Monoclinic CsAuZnTeSe from first principles

This crystal was modelled from CsAuZnSe2 (Cmme; itself a constructed crystal) by replacing 50% of the Se by Te in an ordered pattern.

We optimised the atoms and lattice with plane-wave HSE06 in our DFT code, keeping the symmetry. For comparison we relaxed it with r2SCAN (our DFT code) and the machine-learned potential PET-MAD-S 1.6.

Computing times, on virtual CPUs of a shared AMD EPYC server
Method | k-points | One run
HSE06 (our DFT code) | 3×3×3 | 64 s on 2 CPUs
r2SCAN (our DFT code) | 5×5×4 | 2.2 min on 1 CPU
r2SCAN+D4 (our DFT code) | 5×5×4 | 54 s on 1 CPU
DSH (VASP) | 3×3×2 | not given
PET-MAD-S 1.6 | n/a | under 1 s on 1 CPU
One run is the wall time to compute the 10-atom cell from scratch, at fixed geometry with those k-points, plus any analysis of its bands, orbitals and charges, which differs between methods. One run of DSH (VASP) leaves out the run for its permittivity. Semilocal runs correct the energies, forces and stresses of HSE06 (our DFT code) for a coarse k-mesh, and a single run's time leaves them out.

Spin-orbit coupling is left out of the properties listed below, though the crystal holds Te. The HSE06 k-mesh is coarse, which can put its gap about 0.05 eV off.

The crystal is monoclinic (C2/m). Its primitive cell in POSCAR format:
CsAuZnTeSe
1.0
-0.3079 3.2942 -7.2387
0.3079 3.2942 7.2387
6.9998 0 0.3086
Zn Te Se Cs Au
2 2 2 2 2
Direct
0.7628 0.7628 0
0.2372 0.2372 0
0.3937 0.6063 0.7803
0.6063 0.3937 0.2197
0.0911 0.9089 0.8107
0.9089 0.0911 0.1893
0.2621 0.7379 0.2477
0.7379 0.2621 0.7523
0.5 0.5 0.5
0 0 0.5

Zn has 2 Se at 2.50 and 2 Te at 2.71 Å.

Property | Method and value
Band gap (eV) | HSE06 gives 2.63, r2SCAN gives 2.08
Formation energy (eV/atom) | HSE06 gives −0.787, r2SCAN gives −0.796, PET-MAD-S 1.6 gives −0.803
Volume per atom (Å³) | HSE06 gives 33.32, r2SCAN gives 32.46, PET-MAD-S 1.6 gives 32.18
Bulk modulus (GPa) | PET-MAD-S 1.6 gives 20
Harmonic-mean electron mass (m_e) | r2SCAN gives 0.331
Harmonic-mean hole mass (m_e) | r2SCAN gives 0.72

In HSE06 the gap is indirect. The hybrid DSH in the program VASP disagrees on the band gap, giving 3.38 eV.

At 0 K, HSE06 finds no imaginary vibration at the zone centre. Its HSE06 energy of mixing from CsAuZnSe2 and CsAuZnTe2 in the Cmme structure is +5 meV/atom.